Relaxed structures: F-43m BeTe(100) on P4mm BaTiO3(100)

2 cells of BeTe(100) on 2 of BaTiO3(100), with [001] along [011]; the film is strained by +1.2% and −0.4% in the plane and −0.3% along its normal. The learned potential PET-MAD placed the film on the substrate, for up to three pairs of terminations. DFT then relaxed up to 6 Å on each side of the interface, with the rest of the substrate held and the rest of the film rigid, and the same atoms of each slab alone.

The interface (10 Ba, 14 Be, 30 O, 14 Te and 10 Ti atoms), relaxed in r2SCAN+rVV10:
78
Lattice="3.9762 4.0379 0 -3.9762 4.0379 0 0 0 51.2" pbc="T T F"
Ba 0.01 0.02 6.848
Ba 0.01 4.058 6.848
O -1.995 6.006 6.803
O 1.981 6.006 6.803
O -0.008 1.98 8.714
Ti -1.972 2.074 8.696
Ti 2.004 2.074 8.696
O -1.99 3.969 8.706
O 1.986 3.969 8.706
O -0.008 6.018 8.714
O -1.99 6.01 10.743
O 1.986 6.01 10.743
Ba 0.004 0.014 10.754
Ba 0.004 4.052 10.754
O 0 1.974 12.714
Ti -1.988 2.087 12.714
Ti 1.988 2.087 12.714
O -1.988 3.953 12.714
O 1.988 3.953 12.714
O 0 6.012 12.714
Ba 0 0.013 14.702
Ba 0 4.051 14.702
O -1.988 6.012 14.702
O 1.988 6.012 14.702
O 0 1.974 16.69
Ti -1.988 2.087 16.69
Ti 1.988 2.087 16.69
O -1.988 3.953 16.69
O 1.988 3.953 16.69
O 0 6.012 16.69
Ba 0 0.013 18.678
Ba 0 4.051 18.678
O -1.988 6.012 18.678
O 1.988 6.012 18.678
O 0.044 1.969 20.665
Ti -2.053 2.09 20.655
Ti 1.924 2.098 20.659
O -1.975 3.942 20.653
O 2.006 3.946 20.683
O 0.043 6.004 20.664
O -1.953 2.01 22.654
Ba -3.964 4.032 22.698
Ba -0.074 4.03 22.687
O -1.953 5.993 22.653
O 2.005 4.014 24.517
O 0.094 2.004 24.597
Ti 1.862 2.13 24.578
Ti 1.86 5.911 24.578
O 0.093 6.029 24.597
O -1.926 4.01 24.797
Be -1.829 4.012 26.284
Te -1.832 1.911 27.445
Te -1.832 6.111 27.445
Be 0.159 1.986 28.841
Be 0.159 6.033 28.841
Te -3.824 4.01 30.245
Te 0.15 4.01 30.238
Be -1.836 4.009 31.657
Be 2.137 4.009 31.655
Te -1.835 1.99 33.048
Te -1.835 6.028 33.048
Be 0.152 1.989 34.466
Be 0.152 6.027 34.466
Te -3.823 4.009 35.863
Te 0.153 4.009 35.863
Be -1.836 4.008 37.281
Be 2.14 4.008 37.281
Te -1.835 1.99 38.677
Te -1.835 6.028 38.677
Be 0.152 1.989 40.095
Be 0.152 6.027 40.095
Te -3.824 3.993 41.489
Te 0.154 4.024 41.481
Be -1.83 4.008 42.942
Be 2.134 4.012 42.942
Be 0.145 6.067 44.125
Te -1.637 1.989 44.394
Te 1.928 1.991 44.389

The strained slab of F-43m BeTe(100) alone (14 Be and 14 Te atoms), relaxed in r2SCAN+rVV10:
28
Lattice="3.9762 4.0379 0 -3.9762 4.0379 0 0 0 30.24" pbc="T T F"
Te -1.768 1.849 6.587
Te -1.768 6.157 6.588
Be -1.403 4.003 7.132
Be 0.213 1.928 8.04
Be 0.213 6.08 8.04
Te -3.789 4.004 9.518
Te 0.159 4.004 9.481
Be -1.82 4.005 10.917
Be 2.181 4.005 10.912
Te -1.828 1.986 12.302
Te -1.828 6.024 12.302
Be 0.16 1.985 13.72
Be 0.16 6.023 13.72
Te -3.816 4.005 15.117
Te 0.16 4.005 15.117
Be -1.828 4.004 16.535
Be 2.148 4.004 16.535
Te -1.828 1.986 17.932
Te -1.828 6.024 17.932
Be 0.16 1.985 19.35
Be 0.16 6.023 19.35
Te -3.816 3.989 20.744
Te 0.161 4.02 20.735
Be -1.823 4.003 22.197
Be 2.141 4.008 22.196
Be 0.152 6.063 23.379
Te -1.629 1.985 23.649
Te 1.936 1.987 23.643

The interface (10 Ba, 14 Be, 30 O, 14 Te and 10 Ti atoms), relaxed in r2SCAN+rVV10:
78
Lattice="3.9762 4.0379 0 -3.9762 4.0379 0 0 0 51.2" pbc="T T F"
O 0.096 1.929 6.677
O -1.941 3.887 6.699
O 2.035 3.887 6.699
O 0.096 5.967 6.677
Ti -2.064 2.096 6.809
Ti 1.912 2.096 6.809
Ba -0.019 4.047 8.61
Ba 3.957 4.047 8.61
O -1.966 6.004 8.689
O 2.011 6.004 8.689
O 0.048 1.962 10.677
Ti -2.057 2.101 10.695
Ti 1.919 2.101 10.695
O -1.969 3.935 10.68
O 2.007 3.935 10.68
O 0.048 6 10.677
Ba 0 0.013 12.663
Ba 0 4.051 12.663
O -1.988 6.012 12.663
O 1.988 6.012 12.663
O 0 1.974 14.651
Ti -1.988 2.087 14.651
Ti 1.988 2.087 14.651
O -1.988 3.953 14.651
O 1.988 3.953 14.651
O 0 6.012 14.651
Ba 0 0.013 16.639
Ba 0 4.051 16.639
O -1.988 6.012 16.639
O 1.988 6.012 16.639
O 0 1.974 18.627
Ti -1.988 2.087 18.627
Ti 1.988 2.087 18.627
O -1.988 3.953 18.627
O 1.988 3.953 18.627
O 0 6.012 18.627
Ba -0.002 0.01 20.615
Ba -0.002 4.048 20.615
O -1.986 6.002 20.567
O 1.989 6.02 20.643
Ti -1.997 2.063 22.55
O -1.986 3.926 22.631
O 1.99 3.996 22.637
O 0.044 6.009 22.649
O -0.031 1.971 22.651
Ti 1.975 2.084 22.683
O -1.98 5.992 24.451
Ba -3.971 4.039 24.611
Ba -0.014 4.041 24.612
O 1.988 6.033 24.83
Be 1.986 6.032 26.329
Te 1.983 3.958 27.563
Te -1.993 4.056 27.574
Be -0.003 4.006 29.009
Be -0.006 8.043 29.009
Te 0.003 1.987 30.393
Te -0.011 6.025 30.394
Be -1.993 6.024 31.813
Be 1.984 6.025 31.805
Te -1.993 4.006 33.199
Te 1.983 4.006 33.199
Be -0.006 4.005 34.617
Be -0.006 8.043 34.617
Te -0.005 1.987 36.014
Te -0.005 6.025 36.014
Be -1.994 6.024 37.432
Be 1.982 6.024 37.432
Te -1.993 4.006 38.829
Te 1.983 4.006 38.829
Be -0.006 4.005 40.247
Be -0.006 8.043 40.247
Te -0.004 2.001 41.632
Te -0.006 6.009 41.641
Be -2 6.028 43.093
Be 1.988 6.023 43.094
Be -0.014 4.045 44.276
Te -2.206 4.007 44.54
Te 2.181 4.005 44.546

The interface (10 Ba, 14 Be, 30 O, 14 Te and 10 Ti atoms), relaxed in r2SCAN+rVV10:
78
Lattice="3.9762 4.0379 0 -3.9762 4.0379 0 0 0 56" pbc="T T F"
O 0.096 1.929 7.504
O -1.941 3.887 7.526
O 2.035 3.887 7.526
O 0.096 5.967 7.504
Ti -2.064 2.096 7.637
Ti 1.912 2.096 7.637
Ba -0.019 4.047 9.437
Ba 3.957 4.047 9.437
O -1.966 6.004 9.517
O 2.011 6.004 9.517
O 0.048 1.962 11.504
Ti -2.057 2.101 11.522
Ti 1.919 2.101 11.522
O -1.969 3.935 11.507
O 2.007 3.935 11.507
O 0.048 6 11.504
Ba 0 0.013 13.49
Ba 0 4.051 13.49
O -1.988 6.012 13.49
O 1.988 6.012 13.49
O 0 1.974 15.478
Ti -1.988 2.087 15.478
Ti 1.988 2.087 15.478
O -1.988 3.953 15.478
O 1.988 3.953 15.478
O 0 6.012 15.478
Ba 0 0.013 17.466
Ba 0 4.051 17.466
O -1.988 6.012 17.466
O 1.988 6.012 17.466
O 0 1.974 19.454
Ti -1.988 2.087 19.454
Ti 1.988 2.087 19.454
O -1.988 3.953 19.454
O 1.988 3.953 19.454
O 0 6.012 19.454
Ba 0.005 0.01 21.423
Ba 0.005 4.047 21.424
O -1.987 6.011 21.412
O 1.985 6.011 21.411
O -0.005 1.981 23.438
Ti -1.966 2.074 23.484
Ti 2.012 2.074 23.477
O -1.986 3.97 23.453
O 1.992 3.971 23.452
O -0.006 6.017 23.451
Ba 0.017 0.024 25.347
Ba 0.018 4.046 25.346
O -2.007 6.01 25.354
O 1.993 6.01 25.357
Te -0.709 6.06 28.445
Be 1.847 2.023 30.234
Be 0.744 6.061 30.23
Te -2.665 4.039 31.456
Te 1.311 4.045 31.455
Be -0.676 4.017 32.891
Be 3.3 4.066 32.89
Te -0.676 2.022 34.291
Te -0.677 6.061 34.267
Be 1.312 2.023 35.691
Be 1.312 6.061 35.691
Te -2.664 4.043 37.087
Te 1.312 4.043 37.087
Be -0.676 4.042 38.506
Be 3.3 4.042 38.506
Te -0.676 2.024 39.902
Te -0.676 6.062 39.902
Be 1.312 2.023 41.32
Be 1.312 6.061 41.32
Te -2.664 4.043 42.717
Te 1.312 4.043 42.717
Be -0.647 4.044 44.129
Be 3.27 4.045 44.128
Te -0.679 2.024 45.541
Te -0.679 6.065 45.538
Be 1.309 1.462 46.79
Be 1.306 6.621 46.787
Te -2.673 4.04 48.537

The strained slab of F-43m BeTe(100) alone (14 Be and 14 Te atoms), relaxed in r2SCAN+rVV10:
28
Lattice="3.9762 4.0379 0 -3.9762 4.0379 0 0 0 33.6" pbc="T T F"
Te -0.666 6.058 6.753
Be 1.851 2.022 8.498
Be 0.793 6.06 8.498
Te -2.655 4.041 9.751
Te 1.322 4.041 9.75
Be -0.666 4.014 11.188
Be 3.31 4.065 11.188
Te -0.667 2.021 12.584
Te -0.666 6.058 12.565
Be 1.321 2.019 13.986
Be 1.321 6.057 13.986
Te -2.654 4.039 15.382
Te 1.322 4.039 15.382
Be -0.667 4.038 16.8
Be 3.309 4.038 16.8
Te -0.666 2.02 18.197
Te -0.666 6.058 18.197
Be 1.321 2.019 19.615
Be 1.321 6.057 19.615
Te -2.654 4.039 21.012
Te 1.322 4.039 21.012
Be -0.638 4.04 22.423
Be 3.279 4.041 22.423
Te -0.669 2.02 23.836
Te -0.67 6.061 23.833
Be 1.319 1.458 25.085
Be 1.316 6.617 25.082
Te -2.663 4.036 26.832
